Relaxed structures: Pnma GdScO3(001) on P42/mnm SnO2(100)

1 cell of GdScO3(001) on 3 of SnO2(100), with [100] along [01-1]; the film is strained by +2.6% and −2.0% in the plane and −0.2% along its normal. The learned potential PET-MAD placed the film on the substrate, for up to three pairs of terminations. DFT then relaxed up to 6 Å on each side of the interface, with the rest of the substrate held and the rest of the film rigid, and the same atoms of each slab alone.

The strained slab of Pnma GdScO3(001) alone (14 Gd, 42 O and 14 Sc atoms), relaxed in r2SCAN+rVV10:
70
Lattice="3.2048 4.7519 0 -6.4097 4.7519 0 0 0 32" pbc="T T F"
O 2.667 3.98 7.038
O -0.212 6.184 7.093
O -3.009 6.013 7.376
Gd -1.357 1.14 7.795
Sc -1.481 4.801 7.872
Sc -4.63 7.116 7.851
Gd -1.696 7.892 7.873
O -0.161 3.128 8.154
O -5.323 5.292 8.899
O -2.915 3.583 8.971
O -1.329 5.827 9.582
O -3.832 7.631 9.606
O 1.464 5.521 9.893
Gd -3.402 5.508 10.401
Sc 0.048 7.009 10.567
Sc -3.138 9.356 10.571
Gd 0.254 3.689 10.666
O -4.602 3.654 11.237
O 0.582 1.603 11.607
O -1.737 3.291 11.662
O 2.172 3.994 12.234
O -0.149 5.662 12.187
O -2.996 6.045 12.58
Gd -1.351 1.305 13.155
Sc -1.562 4.589 13.278
Sc -4.767 6.965 13.279
Gd -1.772 7.872 13.4
O -0.123 3.136 13.975
O -5.292 5.182 14.323
O -2.973 3.514 14.369
O -1.371 5.89 14.909
O -3.69 7.559 14.954
O 1.479 5.511 15.302
Gd -3.375 5.497 15.877
Sc 0.041 6.965 15.999
Sc -3.164 9.339 15.998
Gd 0.25 3.681 16.121
O -4.599 3.668 16.697
O 0.568 1.618 17.044
O -1.752 3.286 17.091
O -0.149 5.662 17.629
O 2.172 3.994 17.676
O -2.996 6.045 18.021
Gd -1.351 1.305 18.596
Sc -1.562 4.589 18.72
Sc -4.767 6.965 18.72
Gd -1.772 7.872 18.841
O -0.123 3.136 19.417
O -2.973 3.514 19.811
O -5.292 5.182 19.765
O -1.415 5.902 20.332
O -3.677 7.566 20.373
O 1.462 5.496 20.704
Gd -3.395 5.491 21.29
Sc 0.035 6.917 21.419
Sc -3.192 9.329 21.415
Gd 0.283 3.67 21.581
O -4.562 3.685 22.1
O 0.727 1.565 22.348
O -1.754 3.305 22.399
O -0.175 5.569 22.995
O 2.174 3.914 23.066
O -2.934 6.08 23.833
Gd -1.432 1.284 24.082
Sc -1.639 4.364 24.097
Sc -4.907 6.811 24.122
Gd -1.757 8.048 24.167
O -0.131 3.132 24.627
O -2.932 2.977 24.854
O -5.804 5.179 24.906
